Tetragonal CsRbCu2F6 from first principles

This crystal was built from CsCuF3 (I4/mcm; itself a constructed crystal) by replacing 50% of the Cs by Rb in an ordered pattern.

r2SCAN: meta-GGA DFT (our DFT code), gave the structure
HSE06: hybrid DFT (our DFT code), relaxed for itself
PBEsol: plane-wave DFT (our DFT code), relaxed for itself
PET-MAD-S 1.6: machine-learned potential, relaxed for itself

Computing times, on virtual CPUs of a shared AMD EPYC server
Method | k-points | One run
r2SCAN (our DFT code) | 7×7×7 | 85 s on 1 CPU
PBEsol (our DFT code) | 7×7×7 | 42 s on 1 CPU
MS2 (GPAW) | 7×7×7 | not given
TASK (VASP) | 7×7×7 | not given
HSE06 (our DFT code) | 7×7×7 | 59 s on 8 CPUs
HSE03 (our DFT code) | 7×7×7 | 95 s on 8 CPUs
PET-MAD-S 1.6 | n/a | under 1 s on 1 CPU
PBEsol+DMFT (w2dynamics) | 8×8×8 | not given
One run is the wall time to compute the 10-atom cell from scratch, at fixed geometry with those k-points, plus any analysis of its bands, orbitals and charges, which differs between methods. DMFT's k-points and times are for primitive cells, which can have fewer atoms, and one run covers its bands and all the iterations of its loop.

data_CsRbCu2F6
_symmetry_space_group_name_H-M 'I422'
_symmetry_Int_Tables_number 97
_cell_length_a 6.253
_cell_length_b 6.253
_cell_length_c 7.84
_cell_angle_alpha 90
_cell_angle_beta 90
_cell_angle_gamma 90
loop_
_atom_site_label
_atom_site_fract_x
_atom_site_fract_y
_atom_site_fract_z
F1 0 0.5 0
F2 0.2905 0.2095 0.25
Cu1 0 0.5 0.25
Rb1 0 0 0.5
Cs1 0 0 0

Cu has 4 F at 1.85 to 1.96 Å.

At 0 K, PBEsol finds no imaginary vibration at the zone centre. Its r2SCAN energy of mixing from CsCuF3 and RbCuF3 in the I4/mcm structure is +10 meV/atom.

Property | r2SCAN | HSE06 | PBEsol | PET-MAD-S 1.6
Formation energy (eV/atom) | −2.295 | −2.088 | −2.055 | −2.316
Volume per atom (Å³) | 15.33 | 16.35 | 15.24 | 15.30
Bulk modulus (GPa) | 39 | 31 | 34 | 40
Shear modulus (GPa) | 21 | 19 | 18 | 21
Debye temperature from elasticity (K) | 277 | 262 | 257 | 276

It has no band gap in r2SCAN. It has none in HSE06 or HSE03 either. Dynamical mean-field theory (PBEsol+DMFT in w2dynamics; U = 9.4 eV and J = 0.98 eV on Cu d; a static U of 12 eV on F p) describes the paramagnet at 600 K. Such results depend on U and J, and a gap is typically 0.6 eV off. The paramagnet is an insulator, whose states are 80% Cu d just below the gap and 93% just above. It has a gap of about 4.9 eV and unscreened d moments of up to 1.0 μB.